Relaxed surfaces of LaCuIr (Pnma)

Miller indices refer to the conventional cell with roughly a = 7.1 Å, b = 4.1 Å, c = 8.1 Å. A slab's termination, or an adsorbate's site, needn't be the most stable one. Unless it was free, the lattice is the bulk crystal's, which may come from another functional.

A (210) slab (16 Cu, 16 Ir and 16 La atoms), relaxed in r2SCAN:
48
Lattice="8.0204 0 0 0 10.9275 0 0 0 25.2506" pbc="T T F"
Ir 6.998 2.768 8.088
La 5.505 5.376 8.07
Ir 5.033 8.231 8.088
La 6.526 10.84 8.07
Cu 4.574 2.368 8.811
Cu 0.583 4.651 8.787
Cu 7.457 7.832 8.811
Cu 3.427 10.114 8.787
La 1.571 1.769 8.968
La 2.44 7.233 8.968
Ir 3.11 4.381 9.292
Ir 0.901 9.845 9.292
Ir 4.896 0.448 10.472
Ir 7.135 5.912 10.472
La 6.596 2.967 10.846
La 5.435 8.431 10.846
Cu 4.544 5.294 11.213
Cu 7.487 10.758 11.213
Cu 3.539 2.573 11.252
Cu 0.471 8.037 11.252
La 1.54 4.869 11.778
La 2.47 10.333 11.778
Ir 1.008 1.877 11.965
Ir 3.002 7.341 11.965
Ir 5.018 3.587 13.285
Ir 7.012 9.051 13.285
La 5.55 0.595 13.472
La 6.48 6.058 13.472
Cu 0.533 0.17 14.038
Cu 7.549 2.89 13.998
Cu 3.477 5.634 14.038
Cu 4.482 8.354 13.998
La 2.586 2.497 14.404
La 1.424 7.96 14.404
Ir 0.886 5.015 14.778
Ir 3.125 10.479 14.778
Ir 7.12 1.083 15.959
Ir 4.911 6.546 15.959
La 5.581 3.695 16.283
La 6.45 9.158 16.283
Cu 0.564 3.096 16.44
Cu 3.446 8.56 16.44
Cu 4.594 0.813 16.464
Cu 7.437 6.277 16.464
La 1.495 0.087 17.181
Ir 2.988 2.696 17.163
La 2.515 5.551 17.181
Ir 1.022 8.16 17.163

A (101) slab (8 Cu, 8 Ir and 8 La atoms), relaxed in r2SCAN:
24
Lattice="4.116 0 0 0 10.769 0 0 0 24.7743" pbc="T T F"
La 3.087 2.292 7.851
Ir 1.029 0.156 8.13
La 1.029 8.243 8.178
Cu 3.087 5.62 8.873
Ir 1.029 4.017 9.011
Cu 3.087 10.4 9.469
Cu 1.029 1.671 10.201
Ir 3.087 7.823 10.169
Cu 1.029 6.214 10.579
La 3.087 3.906 11.192
La 1.029 9.67 11.589
Ir 3.087 0.948 11.765
Ir 1.029 5.026 13.009
La 3.087 7.072 13.185
La 1.029 2.068 13.582
Cu 3.087 10.528 14.196
Cu 3.087 4.303 14.574
Ir 1.029 8.919 14.605
Cu 1.029 6.342 15.306
Ir 3.087 1.957 15.764
Cu 1.029 0.354 15.902
Ir 3.087 5.818 16.645
La 3.087 8.5 16.596
La 1.029 3.681 16.923

A (112) slab (16 Cu, 16 Ir and 16 La atoms), relaxed in r2SCAN:
48
Lattice="8.2816 0 0 -4.1902 10.7403 0 0 0 25.0045" pbc="T T F"
La 4.208 7.2 7.966
La 6.731 1.383 8.077
Ir 2.016 5.381 8.125
Cu 0.541 9.763 8.151
Ir -1.3 7.994 8.352
Cu 2.087 2.9 8.638
Cu 4.253 4.077 8.625
La -0.7 5.231 8.724
La -2.452 10.4 8.922
Ir 4.145 1.452 8.977
Cu 1.221 7.596 9.184
Ir 2.978 9.546 9.185
Ir 0.012 2.659 9.99
Ir 5.253 5.779 10.402
La 2.308 4.95 10.789
Cu -1.395 7.744 10.817
La 0.675 10.051 11.029
Cu 2.379 1.803 11.069
La 5.501 2.91 11.131
Cu 7.995 0.436 11.172
La 3.863 8.135 11.675
Ir 0.969 7.315 11.896
Ir -2.195 10.052 11.884
Cu -0.93 5.511 12.019
Cu 5.021 5.23 12.986
Ir 6.286 0.689 13.12
Ir 3.123 3.426 13.109
La 0.228 2.606 13.329
Cu -3.904 10.304 13.832
La -1.41 7.83 13.874
Cu 1.713 8.937 13.935
La 3.416 0.689 13.976
Cu 5.486 2.996 14.187
La 1.784 5.79 14.215
Ir -1.162 4.961 14.602
Ir 4.079 8.081 15.014
Ir 1.113 1.194 15.819
Cu 2.87 3.145 15.82
Ir -0.054 9.288 16.027
La 6.544 0.34 16.082
La 4.791 5.51 16.281
Cu -0.161 6.663 16.38
Cu 2.005 7.84 16.366
Ir 5.392 2.746 16.653
Cu 3.551 0.977 16.854
Ir 2.076 5.359 16.88
La -2.639 9.358 16.927
La -0.117 3.54 17.039

A (001) slab (8 Cu, 8 Ir and 8 La atoms), relaxed in r2SCAN with the first 10 atoms held:
24
Lattice="4.116 0 0 0 7.1864 0 0 0 31.2616" pbc="T T F"
La 3.087 3.369 12.415
La 3.087 6.962 13.396
Ir 1.029 1.887 13.981
Cu 1.029 4.546 14.4
Cu 3.087 2.64 15.421
Ir 3.087 5.299 15.84
La 1.029 0.224 16.425
La 1.029 3.817 17.406
Ir 3.087 1.706 17.991
Cu 3.087 6.233 18.41
Ir 3.087 5.694 8.076
La 1.029 0.324 8.307
La 1.029 3.965 9.337
Ir 3.087 1.793 9.98
Cu 3.087 6.416 10.5
Cu 1.029 0.945 11.368
Ir 1.029 5.5 11.821
Cu 1.029 0.825 19.447
Ir 1.029 5.514 20.021
La 3.087 3.311 20.282
La 3.087 6.923 21.719
Ir 1.029 1.785 21.85
Cu 1.029 4.258 22.275
Cu 3.087 2.855 23.048
